Relaxed structures from a DFT study of interstitial Na at the single Shockley stacking fault (4,2) on (0001) in SiC (P63mc)

They can include metastable forms and reference structures, such as a clean host or a free molecule. Learned potentials proposed many of the starting structures, and made any amorphous part.

A guest at one site (C144NaSi144, charge +1), relaxed in r2SCAN:
289
Lattice="9.2357 -5.3322 0 0 10.6644 0 -1.5393 -0.8887 30.214" pbc="T T T"
Si 4.619 -2.666 -0.001
Si 7.697 -2.666 -0.001
Si 0.001 0 0
Si 3.079 0 0
Si 6.158 0 -0.001
Si 1.54 2.666 0
Si 4.619 2.666 -0.001
Si 7.697 2.666 -0.001
Si 0.001 5.332 -0.001
Si 3.079 5.332 -0.001
Si 6.158 5.332 -0.001
Si 1.54 7.998 -0.001
C 4.619 -2.666 1.892
C 7.697 -2.666 1.892
C 0.001 0 1.893
C 3.079 0 1.893
C 6.158 0 1.892
C 1.54 2.666 1.893
C 4.619 2.666 1.892
C 7.697 2.666 1.892
C 0.001 5.332 1.892
C 3.079 5.332 1.892
C 6.158 5.332 1.892
C 1.54 7.998 1.892
Si 6.158 -3.555 2.51
Si 1.54 -0.889 2.511
Si 4.619 -0.889 2.511
Si 7.697 -0.889 2.51
Si 0.001 1.777 2.511
Si 3.08 1.777 2.511
Si 6.158 1.777 2.51
Si 1.54 4.443 2.511
Si 4.619 4.443 2.51
Si 7.697 4.443 2.511
Si 0.001 7.109 2.51
Si 3.079 7.109 2.51
C 6.158 -3.555 4.4
C 1.54 -0.889 4.401
C 4.619 -0.889 4.401
C 7.697 -0.889 4.4
C 0.001 1.777 4.401
C 3.08 1.777 4.401
C 6.158 1.777 4.4
C 1.54 4.443 4.401
C 4.619 4.443 4.4
C 7.697 4.443 4.401
C 0.001 7.109 4.4
C 3.079 7.109 4.4
Si 7.696 -4.443 5.019
Si 3.08 -1.779 5.019
Si 6.158 -1.778 5.019
Si 1.54 0.888 5.02
Si 4.62 0.889 5.019
Si 7.697 0.888 5.019
Si 0 3.555 5.019
Si 3.08 3.555 5.019
Si 6.158 3.554 5.019
Si 1.54 6.221 5.019
Si 4.619 6.221 5.019
Si 0.001 8.885 5.019
C 7.694 -4.444 6.911
C 3.081 -1.781 6.911
C 6.159 -1.778 6.91
C 1.54 0.888 6.913
C 4.622 0.889 6.911
C 7.697 0.888 6.91
C -0.001 3.557 6.911
C 3.081 3.557 6.911
C 6.157 3.554 6.91
C 1.54 6.221 6.91
C 4.619 6.221 6.91
C 0 8.884 6.911
Si 4.622 -2.668 7.533
Si 7.697 -2.666 7.534
Si -0.004 -0.003 7.527
Si 3.084 -0.003 7.527
Si 6.161 -0.002 7.533
Si 1.54 2.672 7.527
Si 4.619 2.666 7.534
Si 7.694 2.664 7.533
Si 0.001 5.336 7.533
Si 3.079 5.336 7.533
Si 6.155 5.33 7.533
Si 1.54 7.997 7.534
C 4.625 -2.67 9.432
C 7.697 -2.667 9.436
C -0.008 -0.006 9.423
C 3.089 -0.006 9.423
C 6.164 -0.005 9.432
C 1.54 2.676 9.423
C 4.618 2.666 9.436
C 7.69 2.662 9.432
C 0.001 5.339 9.432
C 3.079 5.339 9.432
C 6.151 5.328 9.432
C 1.54 7.998 9.436
Si 7.686 -4.449 10.038
Si 3.089 -1.785 10.038
Si 1.54 0.888 9.998
Si 4.629 0.884 10.038
Si -0.001 3.566 10.038
Si 3.081 3.566 10.038
Si -0.009 8.879 10.038
Si 6.159 -1.779 10.057
Si 7.697 0.888 10.056
Si 6.157 3.554 10.057
Si 1.54 6.222 10.057
Si 4.619 6.22 10.056
C 7.661 -4.45 11.935
C 3.102 -1.806 11.935
C 1.54 0.888 11.854
C 4.654 0.882 11.935
C -0.012 3.588 11.935
C 3.092 3.588 11.935
C -0.022 8.859 11.935
C 6.156 -1.777 11.956
C 7.697 0.888 11.953
C 6.16 3.555 11.956
C 1.54 6.218 11.956
C 4.619 6.22 11.953
Si 1.54 -1.005 12.5
Si -0.099 1.835 12.5
Si 3.18 1.835 12.5
Si 6.139 -3.55 12.587
Si 4.623 -0.892 12.584
Si 7.683 -0.875 12.587
Si 6.177 1.782 12.587
Si 1.54 4.448 12.584
Si 7.693 4.441 12.584
Si 4.632 4.457 12.587
Si -0.004 7.09 12.587
Si 3.085 7.09 12.587
Na 1.54 0.888 13.841
C 6.148 -3.557 14.481
C 1.54 -0.98 14.517
C 4.65 -0.908 14.482
C 7.693 -0.88 14.481
C -0.078 1.822 14.517
C 3.158 1.822 14.517
C 6.168 1.776 14.481
C 7.666 4.425 14.482
C 1.54 4.48 14.482
C 4.623 4.453 14.481
C -0.005 7.101 14.481
C 3.086 7.101 14.481
Si 4.619 -2.682 15.119
Si 7.652 -2.64 15.135
Si 6.171 0.007 15.119
Si 4.664 2.692 15.135
Si 7.697 2.651 15.119
Si -0.012 5.34 15.119
Si 3.092 5.34 15.119
Si 6.145 5.339 15.119
Si 1.54 7.946 15.135
Si -0.096 -0.056 15.198
Si 3.176 -0.056 15.198
Si 1.54 2.777 15.198
C 4.617 -2.668 17.005
C 7.686 -2.66 17.017
C -0.012 -0.008 17.043
C 3.092 -0.008 17.043
C 6.158 0.002 17.005
C 1.54 2.68 17.043
C 4.63 2.672 17.017
C 7.699 2.664 17.005
C -0.001 5.331 17.005
C 3.081 5.331 17.005
C 6.158 5.334 17.005
C 1.54 7.985 17.017
Si 7.697 0.888 17.647
Si 4.619 6.22 17.647
Si 7.683 -4.436 17.661
Si 3.08 -1.794 17.661
Si 6.151 -1.774 17.652
Si 1.54 0.888 17.652
Si 4.633 0.896 17.661
Si -0.013 3.563 17.661
Si 3.094 3.563 17.661
Si 6.165 3.559 17.652
Si 1.54 6.212 17.652
Si 0.001 8.87 17.661
C 7.694 -4.441 19.541
C 3.079 -1.782 19.541
C 6.154 -1.775 19.537
C 1.54 0.888 19.534
C 4.622 0.891 19.541
C 7.697 0.888 19.534
C -0.003 3.556 19.541
C 3.084 3.556 19.541
C 6.162 3.557 19.537
C 1.54 6.215 19.537
C 4.619 6.221 19.534
C 0.002 8.882 19.541
Si 4.619 -2.668 20.169
Si 7.693 -2.664 20.17
Si 0 -0.001 20.166
Si 3.081 -0.001 20.166
Si 6.159 0 20.169
Si 1.54 2.667 20.166
Si 4.623 2.668 20.17
Si 7.697 2.664 20.169
Si 0 5.332 20.169
Si 3.081 5.332 20.169
Si 6.157 5.333 20.169
Si 1.54 7.993 20.17
C 4.619 -2.667 22.047
C 7.696 -2.666 22.047
C 0.001 0 22.044
C 3.079 0 22.044
C 6.159 0 22.047
C 1.54 2.666 22.044
C 4.62 2.666 22.047
C 7.697 2.665 22.047
C 0 5.332 22.047
C 3.08 5.332 22.047
C 6.157 5.332 22.047
C 1.54 7.997 22.047
Si 6.158 -3.555 22.682
Si 1.54 -0.889 22.679
Si 4.619 -0.889 22.68
Si 7.697 -0.889 22.682
Si 0.001 1.777 22.679
Si 3.08 1.777 22.679
Si 6.158 1.777 22.682
Si 1.54 4.443 22.68
Si 4.619 4.443 22.682
Si 7.697 4.443 22.68
Si 0.001 7.109 22.682
Si 3.08 7.109 22.682
C 6.158 -3.555 24.568
C 1.54 -0.889 24.566
C 4.619 -0.889 24.567
C 7.697 -0.889 24.568
C 0.001 1.777 24.566
C 3.079 1.777 24.566
C 6.158 1.777 24.568
C 1.54 4.443 24.567
C 4.619 4.443 24.568
C 7.697 4.443 24.567
C 0.001 7.109 24.568
C 3.08 7.109 24.568
Si 4.619 -2.666 25.193
Si 7.697 -2.666 25.193
Si 0.001 0 25.192
Si 3.079 0 25.192
Si 6.158 0 25.193
Si 1.54 2.666 25.192
Si 4.619 2.666 25.193
Si 7.697 2.666 25.193
Si 0.001 5.332 25.193
Si 3.079 5.332 25.193
Si 6.158 5.332 25.193
Si 1.54 7.998 25.193
C 4.619 -2.666 27.076
C 7.697 -2.666 27.076
C 0.001 0 27.075
C 3.079 0 27.075
C 6.158 0 27.076
C 1.54 2.666 27.075
C 4.619 2.666 27.076
C 7.697 2.666 27.076
C 0.001 5.332 27.076
C 3.079 5.332 27.076
C 6.158 5.332 27.076
C 1.54 7.998 27.076
Si 7.697 -4.444 27.701
Si 3.079 -1.777 27.701
Si 6.158 -1.778 27.701
Si 1.54 0.888 27.701
Si 4.619 0.888 27.701
Si 7.697 0.888 27.701
Si 0.001 3.554 27.701
Si 3.079 3.555 27.701
Si 6.158 3.555 27.701
Si 1.54 6.221 27.701
Si 4.619 6.221 27.701
Si 0.001 8.887 27.701
C 7.697 -4.444 29.586
C 3.079 -1.777 29.586
C 6.158 -1.778 29.586
C 1.54 0.888 29.586
C 4.619 0.889 29.586
C 7.697 0.888 29.586
C 0.001 3.554 29.586
C 3.079 3.555 29.586
C 6.158 3.555 29.586
C 1.54 6.221 29.586
C 4.619 6.221 29.586
C 0.001 8.887 29.586

A guest at one site (C144NaSi144, charge +1), relaxed in r2SCAN:
289
Lattice="9.2357 -5.3322 0 0 10.6644 0 -1.5393 -0.8887 30.214" pbc="T T T"
C 4.616 -2.665 1.887
C 7.696 -2.666 1.887
C 0 0 1.888
C 3.078 0.001 1.887
C 6.157 0 1.888
C 1.539 2.666 1.887
C 4.619 2.667 1.887
C 7.697 2.666 1.887
C 0 5.331 1.887
C 3.078 5.332 1.888
C 6.157 5.333 1.887
C 1.539 7.998 1.887
Si 6.155 -3.554 2.503
Si 1.539 -0.889 2.504
Si 4.617 -0.888 2.504
Si 7.696 -0.889 2.504
Si 0 1.778 2.504
Si 3.08 1.778 2.503
Si 6.158 1.777 2.504
Si 1.539 4.443 2.504
Si 4.618 4.444 2.504
Si 7.696 4.443 2.504
Si 0 7.108 2.503
Si 3.078 7.11 2.504
C 6.153 -3.552 4.394
C 1.539 -0.889 4.396
C 4.617 -0.887 4.396
C 7.695 -0.89 4.396
C 0 1.778 4.396
C 3.082 1.78 4.394
C 6.159 1.777 4.396
C 1.54 4.442 4.396
C 4.618 4.445 4.396
C 7.696 4.443 4.396
C 0 7.105 4.394
C 3.076 7.11 4.396
Si 7.691 -4.44 5.008
Si 3.079 -1.778 5.013
Si 6.154 -1.776 5.014
Si 1.544 0.892 5.008
Si 4.62 0.891 5.014
Si 7.696 0.886 5.014
Si 0 3.556 5.013
Si 3.081 3.556 5.014
Si 6.156 3.554 5.013
Si 1.539 6.218 5.014
Si 4.615 6.223 5.014
Si 0 8.881 5.008
C 7.687 -4.438 6.9
C 3.081 -1.779 6.908
C 6.152 -1.774 6.909
C 1.548 0.894 6.9
C 4.622 0.891 6.909
C 7.696 0.883 6.909
C 0 3.558 6.908
C 3.083 3.558 6.909
C 6.154 3.553 6.908
C 1.539 6.216 6.909
C 4.613 6.224 6.909
C 0 8.877 6.9
Si 4.618 -2.666 7.539
Si 7.693 -2.655 7.521
Si 0 0 7.483
Si 3.089 -0.002 7.521
Si 6.157 0 7.539
Si 1.542 2.677 7.521
Si 4.617 2.666 7.539
Si 7.688 2.658 7.521
Si 0 5.333 7.539
Si 3.078 5.332 7.539
Si 6.146 5.33 7.52
Si 1.547 7.99 7.521
C 0 0 9.342
C 4.616 -2.665 9.444
C 7.683 -2.632 9.423
C 3.114 -0.005 9.423
C 6.157 0 9.441
C 7.673 2.638 9.423
C 1.552 2.7 9.423
C 4.619 2.667 9.444
C 0 5.33 9.444
C 3.078 5.332 9.441
C 6.121 5.327 9.423
C 1.562 7.97 9.423
Si 7.597 -4.386 9.983
Si 1.638 0.946 9.983
Si 0 8.772 9.983
Si 3.082 -1.779 10.068
Si 6.143 -1.763 10.073
Si 4.637 0.894 10.073
Si 7.691 0.87 10.073
Si 0 3.559 10.068
Si 3.092 3.569 10.073
Si 6.153 3.553 10.068
Si 1.544 6.202 10.073
Si 4.598 6.226 10.073
Na 0 0 11.327
C 7.617 -4.398 12.001
C 3.11 -1.796 11.966
C 6.153 -1.768 11.965
C 1.618 0.934 12.001
C 4.628 0.888 11.965
C 7.69 0.88 11.965
C 6.125 3.537 11.966
C 0 3.591 11.966
C 3.082 3.564 11.965
C 1.545 6.213 11.965
C 4.607 6.22 11.965
C 0 8.796 12.001
Si 6.112 -3.529 12.621
Si 4.631 -0.881 12.604
Si 7.683 -0.881 12.604
Si 3.123 1.804 12.621
Si 6.156 1.763 12.604
Si 1.552 4.451 12.604
Si 4.604 4.451 12.604
Si 0 7.058 12.621
Si 3.079 7.095 12.604
Si 1.636 -0.944 12.683
Si 0 1.889 12.683
Si 7.599 4.388 12.683
C 6.146 -3.548 14.503
C 1.551 -0.896 14.529
C 4.618 -0.886 14.491
C 7.694 -0.889 14.491
C 0 1.792 14.529
C 3.089 1.784 14.503
C 6.159 1.776 14.491
C 1.541 4.443 14.491
C 4.617 4.446 14.491
C 7.684 4.436 14.529
C 0 7.097 14.503
C 3.077 7.108 14.491
Si 4.61 -2.662 15.133
Si 7.682 -2.658 15.142
Si 0 0 15.134
Si 3.092 0.008 15.142
Si 6.157 0 15.127
Si 7.696 2.65 15.142
Si 1.553 2.675 15.142
Si 4.625 2.67 15.133
Si 0 5.324 15.133
Si 3.078 5.332 15.127
Si 6.143 5.34 15.142
Si 1.539 7.982 15.142
C 4.613 -2.663 17.011
C 7.692 -2.664 17.016
C 0 0 17.01
C 3.082 0.003 17.016
C 6.157 0 17.008
C 1.543 2.668 17.016
C 4.622 2.669 17.011
C 7.696 2.662 17.016
C 0 5.327 17.011
C 3.078 5.332 17.008
C 6.153 5.335 17.016
C 1.539 7.994 17.016
Si 7.694 -4.442 17.648
Si 3.077 -1.777 17.65
Si 6.153 -1.776 17.649
Si 1.541 0.89 17.648
Si 4.621 0.891 17.649
Si 7.697 0.885 17.649
Si 0 3.554 17.65
Si 3.082 3.557 17.649
Si 6.158 3.556 17.65
Si 1.539 6.217 17.649
Si 4.614 6.224 17.649
Si 0 8.885 17.648
C 7.696 -4.443 19.533
C 3.077 -1.777 19.534
C 6.155 -1.777 19.534
C 1.539 0.889 19.533
C 4.619 0.89 19.534
C 7.696 0.887 19.534
C 0 3.554 19.534
C 3.08 3.556 19.534
C 6.158 3.555 19.534
C 1.539 6.219 19.534
C 4.616 6.222 19.534
C 0 8.887 19.533
Si 4.617 -2.665 20.162
Si 7.696 -2.666 20.161
Si 0 0 20.161
Si 3.079 0.001 20.161
Si 6.157 0 20.162
Si 1.54 2.666 20.161
Si 4.619 2.667 20.162
Si 7.696 2.666 20.161
Si 0 5.331 20.162
Si 3.078 5.332 20.162
Si 6.157 5.333 20.161
Si 1.539 7.998 20.161
C 4.617 -2.666 22.042
C 7.696 -2.666 22.041
C 0 0 22.041
C 3.078 0 22.041
C 6.157 0 22.042
C 1.539 2.666 22.041
C 4.618 2.666 22.042
C 7.696 2.666 22.041
C 0 5.332 22.042
C 3.078 5.332 22.042
C 6.157 5.333 22.041
C 1.539 7.998 22.041
Si 6.157 -3.555 22.674
Si 1.539 -0.889 22.673
Si 4.617 -0.888 22.674
Si 7.696 -0.889 22.674
Si 0 1.778 22.673
Si 3.079 1.778 22.674
Si 6.157 1.778 22.674
Si 1.539 4.443 22.674
Si 4.618 4.444 22.674
Si 7.696 4.444 22.673
Si 0 7.11 22.674
Si 3.078 7.11 22.674
C 6.157 -3.555 24.562
C 1.539 -0.889 24.562
C 4.618 -0.889 24.563
C 7.696 -0.889 24.563
C 0 1.778 24.562
C 3.078 1.778 24.562
C 6.157 1.778 24.563
C 1.539 4.444 24.563
C 4.618 4.444 24.563
C 7.696 4.444 24.562
C 0 7.11 24.562
C 3.078 7.11 24.563
Si 4.618 -2.666 25.186
Si 7.696 -2.666 25.186
Si 0 0 25.186
Si 3.078 0 25.186
Si 6.157 0 25.186
Si 1.539 2.666 25.186
Si 4.618 2.666 25.186
Si 7.696 2.666 25.186
Si 0 5.332 25.186
Si 3.078 5.332 25.186
Si 6.157 5.332 25.186
Si 1.539 7.998 25.186
C 4.618 -2.666 27.071
C 7.696 -2.666 27.071
C 0 0 27.071
C 3.078 0 27.071
C 6.157 0 27.071
C 1.539 2.666 27.071
C 4.618 2.666 27.071
C 7.696 2.666 27.071
C 0 5.332 27.071
C 3.078 5.332 27.071
C 6.157 5.332 27.071
C 1.539 7.998 27.071
Si 7.696 -4.443 27.694
Si 3.078 -1.777 27.694
Si 6.157 -1.777 27.694
Si 1.539 0.889 27.694
Si 4.618 0.889 27.694
Si 7.696 0.889 27.694
Si 0 3.555 27.694
Si 3.078 3.555 27.694
Si 6.157 3.555 27.694
Si 1.539 6.221 27.694
Si 4.618 6.221 27.694
Si 0 8.887 27.694
C 7.696 -4.443 29.581
C 3.078 -1.777 29.581
C 6.157 -1.777 29.581
C 1.539 0.889 29.581
C 4.618 0.889 29.581
C 7.696 0.889 29.581
C 0 3.555 29.581
C 3.078 3.555 29.581
C 6.157 3.555 29.581
C 1.539 6.221 29.581
C 4.617 6.221 29.581
C 0 8.887 29.581
Si 3.078 -3.554 30.207
Si 6.157 -3.555 30.207
Si -1.539 -0.889 30.207
Si 1.539 -0.888 30.207
Si 4.618 -0.889 30.207
Si 0 1.777 30.207
Si 3.079 1.778 30.207
Si 6.157 1.777 30.207
Si -1.539 4.443 30.207
Si 1.539 4.444 30.207
Si 4.618 4.444 30.207
Si 0 7.11 30.207

A guest at one site (C144NaSi144, charge +1), relaxed in r2SCAN:
289
Lattice="9.2357 -5.3322 0 0 10.6644 0 -1.5393 -0.8887 30.214" pbc="T T T"
C 3.076 0.002 1.784
C 4.629 -2.698 1.865
C 7.696 -2.665 1.885
C -0.039 0.007 1.865
C 6.191 0.007 1.865
C 1.514 2.697 1.865
C 4.638 2.697 1.865
C 7.692 2.667 1.885
C -0.003 5.334 1.883
C 3.076 5.336 1.885
C 6.154 5.334 1.883
C 1.523 7.966 1.865
Si 1.437 -0.944 2.425
Si 4.715 -0.944 2.425
Si 3.076 1.894 2.425
Si 6.169 -3.567 2.515
Si 7.713 -0.892 2.515
Si -0.006 1.781 2.51
Si 6.158 1.781 2.51
Si 7.675 4.44 2.515
Si 1.532 4.465 2.515
Si 4.62 4.465 2.515
Si -0.017 7.097 2.515
Si 3.076 7.107 2.51
Na 3.076 0.002 3.769
C 6.159 -3.563 4.407
C 1.458 -0.932 4.442
C 4.694 -0.932 4.442
C 7.704 -0.886 4.407
C -0.034 1.798 4.408
C 6.186 1.798 4.408
C 3.076 1.871 4.442
C 7.683 4.447 4.407
C 1.53 4.454 4.407
C 4.621 4.454 4.407
C -0.007 7.102 4.407
C 3.076 7.075 4.408
Si 7.681 -4.449 5.046
Si 7.707 0.884 5.046
Si -0.003 3.572 5.046
Si 6.155 3.572 5.046
Si 1.524 6.215 5.046
Si 4.628 6.215 5.046
Si 3.076 -1.887 5.124
Si 6.2 -1.802 5.062
Si 1.44 0.946 5.124
Si 4.712 0.947 5.124
Si 3.076 3.609 5.062
Si -0.048 8.863 5.062
C 7.693 -4.444 6.932
C 6.165 -1.782 6.944
C 7.694 0.888 6.932
C -0.001 3.558 6.932
C 3.076 3.569 6.944
C 6.153 3.558 6.932
C 1.535 6.224 6.932
C 4.617 6.224 6.932
C -0.014 8.883 6.944
C 3.076 -1.79 6.969
C 1.524 0.898 6.969
C 4.628 0.898 6.969
Si 4.629 -2.673 7.587
Si 7.701 -2.668 7.579
Si -0.017 -0.006 7.587
Si 3.076 0.002 7.579
Si 6.169 -0.006 7.587
Si 1.536 2.684 7.587
Si 4.615 2.684 7.587
Si 7.686 2.664 7.579
Si -0.003 5.334 7.573
Si 3.076 5.343 7.579
Si 6.154 5.334 7.573
Si 1.523 7.992 7.587
C 4.619 -2.666 9.468
C 7.698 -2.667 9.464
C -0.006 -0.001 9.468
C 3.076 0.002 9.46
C 6.158 -0.001 9.468
C 1.538 2.672 9.468
C 4.614 2.672 9.468
C 7.689 2.665 9.464
C -0.003 5.334 9.46
C 3.076 5.339 9.464
C 6.154 5.334 9.46
C 1.532 7.999 9.468
Si 7.693 -4.442 10.095
Si 3.076 -1.777 10.092
Si 6.159 -1.778 10.097
Si 1.535 0.891 10.092
Si 4.616 0.891 10.092
Si 7.695 0.89 10.095
Si -0.002 3.558 10.095
Si 3.076 3.562 10.097
Si 6.154 3.558 10.095
Si 1.535 6.222 10.095
Si 4.617 6.222 10.095
Si -0.007 8.886 10.097
C 7.693 -4.442 11.974
C 3.076 -1.776 11.972
C 6.156 -1.776 11.975
C 1.537 0.891 11.972
C 4.615 0.891 11.972
C 7.694 0.89 11.974
C -0.003 3.557 11.974
C 3.076 3.558 11.975
C 6.155 3.557 11.974
C 1.536 6.222 11.974
C 4.616 6.222 11.974
C -0.004 8.888 11.975
Si 6.155 -3.553 12.604
Si 1.536 -0.887 12.602
Si 4.615 -0.887 12.602
Si 7.694 -0.887 12.604
Si -0.003 1.779 12.603
Si 3.076 1.78 12.602
Si 6.155 1.779 12.603
Si 1.536 4.446 12.604
Si 4.615 4.446 12.604
Si 7.693 4.445 12.604
Si -0.003 7.111 12.604
Si 3.076 7.111 12.603
C 6.155 -3.553 14.486
C 1.537 -0.887 14.484
C 4.615 -0.887 14.484
C 7.694 -0.887 14.486
C -0.002 1.779 14.484
C 3.076 1.779 14.484
C 6.154 1.779 14.484
C 1.537 4.445 14.485
C 4.615 4.445 14.485
C 7.694 4.445 14.485
C -0.003 7.111 14.485
C 3.076 7.112 14.484
Si 4.615 -2.664 15.111
Si 7.694 -2.664 15.112
Si -0.003 0.002 15.111
Si 3.076 0.002 15.111
Si 6.154 0.002 15.111
Si 1.537 2.668 15.111
Si 4.615 2.668 15.111
Si 7.694 2.668 15.112
Si -0.003 5.334 15.112
Si 3.076 5.334 15.112
Si 6.154 5.334 15.112
Si 1.537 8 15.111
C 4.615 -2.664 16.994
C 7.694 -2.664 16.995
C -0.002 0.002 16.994
C 3.076 0.002 16.994
C 6.154 0.002 16.994
C 1.537 2.668 16.994
C 4.615 2.668 16.994
C 7.694 2.668 16.995
C -0.003 5.334 16.995
C 3.076 5.334 16.995
C 6.154 5.334 16.995
C 1.537 8 16.994
Si 7.694 -4.442 17.624
Si 3.076 -1.775 17.624
Si 6.154 -1.776 17.624
Si 1.537 0.891 17.624
Si 4.615 0.891 17.624
Si 7.694 0.891 17.624
Si -0.003 3.557 17.624
Si 3.076 3.557 17.624
Si 6.154 3.557 17.624
Si 1.537 6.223 17.624
Si 4.615 6.223 17.624
Si -0.003 8.889 17.624
C 7.694 -4.442 19.515
C 3.076 -1.775 19.515
C 6.155 -1.776 19.515
C 1.537 0.891 19.515
C 4.615 0.891 19.515
C 7.694 0.891 19.515
C -0.003 3.557 19.515
C 3.076 3.557 19.515
C 6.154 3.557 19.515
C 1.537 6.223 19.515
C 4.615 6.223 19.515
C -0.003 8.889 19.515
Si 4.615 -2.664 20.136
Si 7.694 -2.664 20.136
Si -0.003 0.002 20.136
Si 3.076 0.002 20.136
Si 6.154 0.002 20.136
Si 1.537 2.668 20.136
Si 4.615 2.668 20.136
Si 7.694 2.668 20.136
Si -0.003 5.334 20.136
Si 3.076 5.334 20.136
Si 6.154 5.334 20.136
Si 1.537 8 20.136
C 4.615 -2.664 22.022
C 7.694 -2.664 22.022
C -0.003 0.002 22.023
C 3.076 0.002 22.023
C 6.154 0.002 22.022
C 1.537 2.668 22.022
C 4.615 2.668 22.022
C 7.694 2.668 22.022
C -0.003 5.334 22.022
C 3.076 5.334 22.022
C 6.155 5.334 22.022
C 1.537 8 22.023
Si 6.155 -3.553 22.648
Si 1.537 -0.887 22.649
Si 4.615 -0.887 22.648
Si 7.694 -0.887 22.649
Si -0.002 1.779 22.648
Si 3.076 1.779 22.648
Si 6.154 1.779 22.648
Si 1.537 4.446 22.648
Si 4.615 4.445 22.649
Si 7.694 4.445 22.648
Si -0.003 7.112 22.648
Si 3.076 7.112 22.648
C 6.156 -3.554 24.543
C 1.537 -0.887 24.544
C 4.615 -0.887 24.543
C 7.694 -0.887 24.543
C -0.002 1.78 24.543
C 3.075 1.78 24.543
C 6.153 1.779 24.543
C 1.537 4.447 24.543
C 4.615 4.445 24.543
C 7.694 4.445 24.543
C -0.003 7.112 24.543
C 3.076 7.112 24.543
Si 4.617 -2.665 25.159
Si 7.695 -2.664 25.16
Si -0.003 0.002 25.16
Si 3.076 0.002 25.16
Si 6.154 0.001 25.16
Si 1.537 2.67 25.159
Si 4.614 2.668 25.16
Si 7.692 2.667 25.159
Si -0.003 5.335 25.16
Si 3.076 5.335 25.16
Si 6.155 5.333 25.16
Si 1.537 8 25.16
C 4.619 -2.666 27.05
C 1.537 2.672 27.05
C 7.69 2.666 27.05
C 7.696 -2.664 27.052
C -0.003 0.002 27.052
C 3.076 0.002 27.052
C 6.154 0 27.052
C 4.613 2.668 27.052
C -0.004 5.336 27.052
C 3.077 5.336 27.052
C 6.155 5.332 27.052
C 1.537 8 27.052
Si 7.693 -4.441 27.669
Si 3.081 -1.779 27.664
Si 6.157 -1.777 27.67
Si 1.537 0.897 27.664
Si 4.616 0.891 27.669
Si 7.691 0.889 27.67
Si -0.002 3.56 27.67
Si 3.076 3.56 27.67
Si 6.152 3.555 27.67
Si 1.537 6.222 27.669
Si 4.618 6.221 27.67
Si -0.008 8.886 27.664
C 7.691 -4.44 29.563
C 3.085 -1.781 29.556
C 6.159 -1.778 29.564
C 1.537 0.901 29.556
C 4.618 0.892 29.563
C 7.689 0.888 29.564
C -0.003 3.562 29.564
C 3.076 3.562 29.564
C 6.15 3.554 29.564
C 1.537 6.22 29.563
C 4.62 6.22 29.564
C -0.012 8.884 29.556
Si 1.537 -0.887 30.139
Si 6.154 -3.553 30.195
Si 4.626 -0.884 30.176
Si 7.694 -0.887 30.195
Si -0.01 1.788 30.176
Si 3.084 1.788 30.176
Si 6.155 1.78 30.195
Si 1.537 4.445 30.195
Si 4.615 4.445 30.195
Si 7.683 4.448 30.176
Si -0.006 7.1 30.176
Si 3.079 7.1 30.176
